Relaxed structures from a DFT study of the reaction N-AlMe2* + N2H4 → N-AlMe(NHNH2)* + CH4 (co-reactant's ligand exchange; following N-H* + AlMe3 → N-AlMe2* + CH4; the grafted Al is bonded to one N and one NH2 of the surface) on AlN(10-10), with one NH2 on each top Al and one H on each top N

They can include metastable forms and reference structures, such as a clean host or a free molecule. Learned potentials proposed many of the starting structures, and made any amorphous part.

A slab (Al49CH41N62), relaxed in r2SCAN+rVV10 with the first 72 atoms held:
153
Lattice="10.556 0 0 -4.6852 8.7729 0 0 0 30" pbc="T T F"
H 1.182 0.505 6
H 3.919 1.971 6
H 6.657 3.428 6
H -1.161 4.895 6
H 1.577 6.352 6
H 4.315 7.818 6
H 2.739 0.37 6.476
H 5.476 1.83 6.475
H 8.215 3.294 6.476
H 0.396 4.754 6.476
H 3.135 6.218 6.476
H 5.872 7.679 6.476
N 1.778 0.233 6.77
N 4.515 1.695 6.77
N 7.253 3.156 6.771
N -0.566 4.62 6.77
N 2.173 6.081 6.771
N 4.91 7.544 6.77
H 8.093 1.277 7.665
H 0.274 2.738 7.665
H 3.012 4.201 7.665
H 5.75 5.662 7.665
H -2.068 7.125 7.665
H 0.67 8.586 7.665
Al 1.391 0.721 8.49
Al 4.128 2.183 8.49
Al 6.866 3.645 8.49
Al -0.952 5.107 8.49
Al 1.786 6.569 8.49
Al 4.524 8.031 8.49
N 8.298 0.921 8.607
N 0.48 2.384 8.607
N 3.218 3.846 8.607
N 5.956 5.308 8.607
N -1.863 6.77 8.607
N 0.875 8.232 8.607
N 3.023 0.95 9.423
N 5.761 2.412 9.423
N -2.057 3.875 9.423
N 0.681 5.337 9.423
N 3.418 6.799 9.423
N -4.4 8.261 9.423
Al 6.633 0.752 9.457
Al 9.371 2.214 9.457
Al 1.553 3.676 9.457
Al 4.29 5.138 9.457
Al 7.028 6.6 9.457
Al -0.79 8.062 9.457
Al 0.003 0.001 11.213
N 6.924 0.212 11.232
Al 2.741 1.463 11.213
N -0.894 1.674 11.232
Al 5.479 2.925 11.213
N 1.843 3.136 11.232
Al -2.339 4.387 11.213
N 4.581 4.598 11.232
Al 0.398 5.849 11.213
N -3.237 6.06 11.232
Al 3.136 7.311 11.213
N -0.499 7.522 11.232
Al 5.278 0.001 12.131
N 1.648 0.213 12.116
Al 8.016 1.463 12.131
N 4.386 1.676 12.116
Al 0.198 2.925 12.131
N 7.124 3.138 12.116
Al 2.936 4.387 12.131
N -0.694 4.6 12.116
Al 5.673 5.849 12.131
N 2.043 6.062 12.116
Al -2.145 7.311 12.131
N 4.781 7.524 12.116
Al 1.368 0.732 13.905
N 8.294 0.943 13.918
Al 4.109 2.193 13.902
N 0.476 2.407 13.921
Al 6.847 3.658 13.904
N 3.213 3.868 13.92
Al -0.967 5.122 13.908
N 5.95 5.331 13.921
Al 1.766 6.58 13.911
N -1.867 6.792 13.917
Al 4.498 8.04 13.909
N 0.871 8.252 13.921
Al 6.654 0.726 14.818
N 3.019 0.941 14.799
Al -1.172 2.193 14.819
N 5.756 2.402 14.796
Al 1.566 3.661 14.821
N -2.058 3.872 14.797
Al 4.3 5.122 14.821
N 0.676 5.335 14.821
Al -3.513 6.585 14.816
N 3.406 6.793 14.82
Al -0.775 8.034 14.818
N 6.144 8.255 14.802
Al 10.531 0.021 16.578
N 6.932 0.199 16.61
Al 2.724 1.495 16.566
N 9.646 1.672 16.609
Al 5.46 2.955 16.564
N 1.837 3.147 16.61
Al -2.349 4.421 16.566
N 4.572 4.607 16.608
Al 0.429 5.87 16.617
N -3.224 6.077 16.606
Al 3.109 7.294 16.622
N -0.497 7.513 16.613
N 1.647 0.213 17.4
N 4.399 1.652 17.41
N 7.132 3.131 17.386
N -0.685 4.581 17.434
N 4.801 7.494 17.436
Al 8 1.464 17.539
Al 0.203 2.889 17.534
Al 2.933 4.383 17.544
Al 5.701 5.814 17.531
Al -2.146 7.327 17.537
Al 0.599 8.765 17.483
N 2.042 6.06 17.563
H 1.47 0.607 18.336
H 4.228 2.052 18.344
H 6.924 3.521 18.317
H -0.848 4.85 18.404
H 4.614 7.744 18.414
N 0.44 2.269 19.241
N 3.227 3.711 19.229
N 5.984 5.218 19.223
N 8.018 1.116 19.324
N -1.961 7.148 19.341
N 0.869 8.243 19.268
Al 1.791 6.541 19.406
H 2.572 3.005 19.547
H -0.314 1.67 19.562
H 6.132 0.198 19.703
H 8.268 0.205 19.71
H 5.403 4.546 19.702
H -0.045 8.178 19.722
H 6.649 5.639 19.854
H -1.552 6.399 19.879
H -2.603 7.646 19.944
H 8.196 1.845 20.001
H 0.659 2.895 20.003
H 3.414 4.317 20.016
H 4.276 6.472 20.063
N 3.406 6.979 20.186
H -0.143 4.859 20.273
C 0.674 5.473 20.665
H 1.304 4.781 21.236
H 0.216 6.145 21.402
N 3.345 7.364 21.586
H 3.055 8.337 21.638
H 2.62 6.83 22.06

A slab (Al49CH41N62), relaxed in r2SCAN+rVV10 with the first 72 atoms held:
153
Lattice="10.556 0 0 -4.6852 8.7729 0 0 0 30" pbc="T T F"
H 1.182 0.505 6
H 3.92 1.971 6
H 6.657 3.428 6
H -1.161 4.895 6
H 1.577 6.352 6
H 4.315 7.818 6
H 2.739 0.37 6.476
H 5.476 1.83 6.475
H 8.215 3.294 6.476
H 0.396 4.754 6.476
H 3.135 6.218 6.476
H 5.872 7.679 6.476
N 1.778 0.233 6.77
N 4.515 1.695 6.77
N 7.253 3.156 6.77
N -0.566 4.62 6.77
N 2.173 6.081 6.771
N 4.91 7.544 6.77
H 8.093 1.277 7.665
H 0.274 2.738 7.665
H 3.012 4.201 7.665
H 5.75 5.662 7.665
H -2.068 7.125 7.665
H 0.67 8.586 7.665
Al 1.391 0.721 8.49
Al 4.128 2.183 8.49
Al 6.866 3.645 8.49
Al -0.952 5.107 8.49
Al 1.786 6.569 8.49
Al 4.524 8.031 8.49
N 8.298 0.921 8.608
N 0.48 2.384 8.607
N 3.218 3.846 8.607
N 5.956 5.308 8.607
N -1.863 6.77 8.607
N 0.875 8.232 8.607
N 3.023 0.95 9.423
N 5.761 2.412 9.423
N -2.057 3.875 9.423
N 0.681 5.337 9.423
N 3.418 6.799 9.423
N -4.4 8.261 9.423
Al 6.633 0.752 9.457
Al 9.371 2.214 9.457
Al 1.553 3.676 9.457
Al 4.29 5.138 9.457
Al 7.028 6.6 9.457
Al -0.79 8.062 9.457
Al 0.003 0.001 11.213
N 6.924 0.212 11.232
Al 2.741 1.463 11.213
N -0.894 1.674 11.232
Al 5.479 2.925 11.213
N 1.844 3.136 11.232
Al -2.339 4.387 11.213
N 4.581 4.598 11.232
Al 0.398 5.849 11.213
N -3.237 6.06 11.232
Al 3.136 7.311 11.213
N -0.499 7.522 11.232
Al 5.278 0.001 12.131
N 1.648 0.214 12.116
Al 8.016 1.463 12.131
N 4.386 1.676 12.116
Al 0.198 2.925 12.131
N 7.124 3.138 12.116
Al 2.936 4.387 12.131
N -0.694 4.6 12.116
Al 5.673 5.849 12.131
N 2.043 6.062 12.116
Al -2.145 7.311 12.131
N 4.781 7.524 12.116
Al 1.369 0.732 13.906
N 8.294 0.942 13.916
Al 4.109 2.193 13.902
N 0.477 2.407 13.92
Al 6.847 3.658 13.903
N 3.213 3.868 13.92
Al -0.966 5.122 13.908
N 5.95 5.33 13.921
Al 1.767 6.58 13.911
N -1.867 6.792 13.918
Al 4.498 8.039 13.91
N 0.87 8.252 13.92
Al 6.654 0.724 14.818
N 3.019 0.94 14.799
Al -1.172 2.193 14.817
N 5.757 2.401 14.796
Al 1.567 3.66 14.821
N -2.058 3.871 14.796
Al 4.3 5.122 14.821
N 0.676 5.335 14.821
Al -3.514 6.585 14.817
N 3.406 6.792 14.822
Al -0.774 8.034 14.82
N 6.144 8.254 14.802
Al 10.532 0.02 16.579
N 6.933 0.197 16.608
Al 2.726 1.492 16.568
N 9.647 1.671 16.605
Al 5.459 2.954 16.563
N 1.839 3.144 16.609
Al -2.348 4.421 16.564
N 4.572 4.607 16.609
Al 0.43 5.869 16.617
N -3.225 6.075 16.606
Al 3.108 7.292 16.625
N -0.495 7.514 16.617
N 1.648 0.211 17.403
N 4.402 1.651 17.41
N 7.133 3.131 17.384
N -0.685 4.58 17.43
N 4.801 7.494 17.437
Al 8.003 1.461 17.536
Al 0.205 2.887 17.532
Al 2.933 4.381 17.543
Al 5.699 5.815 17.532
Al -2.146 7.324 17.536
Al 0.604 8.767 17.488
N 2.041 6.056 17.565
H 1.465 0.606 18.338
H 4.228 2.053 18.344
H 6.929 3.509 18.318
H -0.841 4.847 18.403
H 4.61 7.746 18.415
N 0.434 2.266 19.239
N 3.239 3.699 19.225
N 5.952 5.24 19.24
N 8.066 1.116 19.31
N -1.971 7.125 19.341
N 0.842 8.223 19.271
Al 1.774 6.53 19.411
H -0.366 1.712 19.542
H 2.568 3.01 19.547
H 8.171 0.191 19.721
H 5.433 4.494 19.68
H -0.085 8.12 19.695
H 6.069 0.148 19.784
H 6.694 5.579 19.834
H -1.542 6.385 19.876
H -2.618 7.613 19.946
H 8.05 1.825 20.028
H 0.65 2.902 19.994
H 3.429 4.313 20.006
H 4.26 6.433 20.087
N 3.398 6.969 20.171
H -0.186 4.856 20.296
C 0.664 5.443 20.656
H 1.297 4.731 21.198
H 0.269 6.13 21.414
N 3.176 7.433 21.526
H 3.926 8.065 21.79
H 3.207 6.656 22.18

A slab (Al49CH41N62), relaxed in r2SCAN+rVV10 with the first 72 atoms held:
153
Lattice="10.556 0 0 -4.6852 8.7729 0 0 0 30" pbc="T T F"
H 1.182 0.505 6
H 3.92 1.971 6
H 6.657 3.428 6
H -1.161 4.895 6
H 1.577 6.352 6
H 4.315 7.818 6
H 2.739 0.37 6.476
H 5.476 1.83 6.475
H 8.215 3.294 6.476
H 0.396 4.754 6.476
H 3.135 6.218 6.476
H 5.872 7.679 6.476
N 1.778 0.233 6.77
N 4.515 1.695 6.77
N 7.253 3.156 6.77
N -0.566 4.62 6.77
N 2.173 6.081 6.771
N 4.91 7.544 6.77
H 8.093 1.277 7.665
H 0.274 2.738 7.665
H 3.012 4.201 7.665
H 5.75 5.662 7.665
H -2.068 7.125 7.665
H 0.67 8.586 7.665
Al 1.391 0.721 8.49
Al 4.128 2.183 8.49
Al 6.866 3.645 8.49
Al -0.952 5.107 8.49
Al 1.786 6.569 8.49
Al 4.524 8.031 8.49
N 8.298 0.921 8.608
N 0.48 2.384 8.607
N 3.218 3.846 8.607
N 5.956 5.308 8.607
N -1.863 6.77 8.607
N 0.875 8.232 8.607
N 3.023 0.95 9.423
N 5.761 2.412 9.423
N -2.057 3.875 9.423
N 0.681 5.337 9.423
N 3.418 6.799 9.423
N -4.4 8.261 9.423
Al 6.633 0.752 9.457
Al 9.371 2.214 9.457
Al 1.553 3.676 9.457
Al 4.29 5.138 9.457
Al 7.028 6.6 9.457
Al -0.79 8.062 9.457
Al 0.003 0.001 11.213
N 6.924 0.212 11.232
Al 2.741 1.463 11.213
N -0.894 1.674 11.232
Al 5.479 2.925 11.213
N 1.844 3.136 11.232
Al -2.339 4.387 11.213
N 4.581 4.598 11.232
Al 0.398 5.849 11.213
N -3.237 6.06 11.232
Al 3.136 7.311 11.213
N -0.499 7.522 11.232
Al 5.278 0.001 12.131
N 1.648 0.214 12.116
Al 8.016 1.463 12.131
N 4.386 1.676 12.116
Al 0.198 2.925 12.131
N 7.124 3.138 12.116
Al 2.936 4.387 12.131
N -0.694 4.6 12.116
Al 5.673 5.849 12.131
N 2.043 6.062 12.116
Al -2.145 7.311 12.131
N 4.781 7.524 12.116
Al 1.373 0.733 13.908
N 8.298 0.948 13.917
Al 4.106 2.194 13.905
N 0.481 2.405 13.92
Al 6.841 3.656 13.906
N 3.215 3.869 13.922
Al -0.972 5.121 13.904
N 5.951 5.33 13.924
Al 1.768 6.572 13.915
N -1.872 6.792 13.918
Al 4.503 8.043 13.906
N 0.872 8.25 13.92
Al 6.653 0.724 14.808
N 3.02 0.939 14.808
Al -1.164 2.199 14.808
N 5.753 2.398 14.804
Al 1.569 3.665 14.828
N -2.065 3.868 14.804
Al 4.298 5.125 14.83
N 0.659 5.326 14.796
Al -3.513 6.582 14.821
N 3.421 6.803 14.8
Al -0.773 8.033 14.818
N -4.408 8.256 14.811
Al 10.54 0.019 16.581
N 6.942 0.215 16.602
Al 2.733 1.49 16.582
N -0.895 1.68 16.608
Al 5.447 2.948 16.573
N 1.848 3.134 16.614
Al -2.354 4.422 16.568
N 4.586 4.601 16.618
Al 0.448 5.868 16.605
N -3.225 6.076 16.621
Al 3.087 7.271 16.61
N -0.495 7.519 16.607
N 1.65 0.2 17.429
N 4.411 1.63 17.442
N 7.124 3.127 17.413
N -0.695 4.576 17.432
N 2.037 6.055 17.438
N 4.786 7.508 17.445
Al 8.013 1.472 17.461
Al 0.224 2.909 17.527
Al 5.69 5.822 17.537
Al -2.119 7.319 17.538
Al 0.623 8.742 17.489
Al 2.905 4.451 17.558
H 6.891 3.522 18.337
H 1.443 0.55 18.371
H 4.163 2.018 18.364
H -0.834 4.871 18.399
H 4.63 7.738 18.428
H 1.361 7.241 19.009
N 3.313 3.776 19.236
N 8.22 1.171 19.338
N 0.511 2.368 19.264
N 6.091 5.297 19.256
N -1.824 7.114 19.338
N 1.043 8.199 19.261
H 9.205 0.969 19.537
H 4.271 3.928 19.531
H 1.476 2.482 19.566
H 6.973 5.689 19.576
H 0.143 8.068 19.733
H 8.092 2.082 19.783
H -1.286 6.412 19.824
H -0.061 2.693 20.034
H 2.743 4.082 20.016
H 5.427 5.452 20.005
H -2.451 7.533 20.012
H 3.51 6.54 20.359
Al 7.07 0.06 20.48
H 4.681 1.979 20.716
H 5.972 2.989 20.692
C 3.443 7.314 21.134
N 5.471 2.31 21.262
H 4.466 7.569 21.43
N 6.331 1.222 21.644
H 2.983 6.829 22.001
H 6.342 1.168 22.65
